Relaxed point defects in Fe6Ni7Al14 (R-3)

Each is one defect in a periodic cell, named by the atoms that it adds and removes. Nearby atoms may have rearranged, and its site needn't be the most stable one. Unless it was free, the lattice is the bulk crystal's, which may come from another functional.

One Fe vacancy (Al42Fe17Ni21, net moment 1.4 μB), relaxed in r2SCAN:
80
Lattice="10.7001 0 0 -16.0501 -9.2665 0 -16.0501 -9.2665 -9.8988" pbc="T T T"
Fe -24.49 -15.898 -9.864
Fe -16.805 -13.269 -9.863
Al -19.854 -16.81 -9.123
Al -22.932 -14.115 -9.069
Al -19.113 -12.794 -9.064
Al -15.29 -11.447 -9.098
Al -11.481 -10.099 -9.072
Al -7.615 -8.843 -9.094
Al -26.785 -15.489 -9.029
Ni -18.379 -14.984 -8.251
Ni -14.512 -13.658 -8.273
Ni -10.706 -12.347 -8.253
Ni -9.899 -8.408 -8.25
Ni -22.181 -16.303 -8.233
Ni -17.591 -11.063 -8.228
Ni -13.754 -9.726 -8.214
Al -16.047 -9.271 -7.484
Al -12.194 -7.917 -7.456
Al -24.488 -15.872 -7.399
Al -20.645 -14.559 -7.439
Al -16.816 -13.28 -7.399
Al -12.998 -11.91 -7.438
Al -9.167 -10.59 -7.435
Fe -3.802 -7.512 -6.662
Fe -22.932 -14.108 -6.567
Fe -19.123 -12.798 -6.56
Fe -15.308 -11.483 -6.62
Fe -11.461 -10.137 -6.587
Fe -7.621 -8.82 -6.624
Al -14.552 -13.703 -5.805
Al -17.584 -11.029 -5.76
Al -13.76 -9.709 -5.759
Al -9.94 -8.347 -5.796
Al -6.102 -7.058 -5.769
Al -2.263 -5.756 -5.794
Al -10.705 -12.347 -5.724
Ni -13.024 -11.915 -4.972
Ni -9.161 -10.562 -4.971
Ni -4.57 -5.314 -4.971
Ni -16.833 -13.217 -4.929
Ni -5.35 -9.264 -4.947
Ni -12.239 -7.967 -4.931
Ni -8.375 -6.618 -4.93
Al -10.696 -6.177 -4.179
Al -19.136 -12.784 -4.096
Al -15.289 -11.466 -4.128
Al -11.467 -10.175 -4.111
Al -7.646 -8.82 -4.129
Al -3.816 -7.504 -4.147
Al -6.848 -4.835 -4.101
Fe -17.584 -11.024 -3.264
Fe -9.958 -8.385 -3.312
Fe -6.109 -7.059 -3.272
Fe -2.283 -5.737 -3.314
Fe 1.542 -4.412 -3.346
Fe -13.759 -9.702 -3.242
Al -9.196 -10.614 -2.5
Al -8.408 -6.619 -2.465
Al -4.589 -5.263 -2.502
Al -0.752 -3.969 -2.464
Al 3.085 -2.662 -2.501
Al -5.355 -9.266 -2.414
Al -12.235 -7.94 -2.438
Ni -7.677 -8.828 -1.663
Ni -3.837 -7.47 -1.687
Ni 0.018 -6.157 -1.677
Ni 0.78 -2.224 -1.665
Ni -11.467 -10.149 -1.645
Ni -6.887 -4.881 -1.628
Ni -3.024 -3.536 -1.625
Al -5.343 -3.102 -0.876
Al -13.775 -9.653 -0.779
Al -9.976 -8.367 -0.818
Al -6.123 -7.093 -0.797
Al -2.269 -5.769 -0.82
Al 1.537 -4.409 -0.838
Al -1.509 -1.755 -0.794
Fe -4.573 -5.318 -0.035
Fe 3.073 -2.608 -0.038
Fe 6.857 -1.318 -0.034
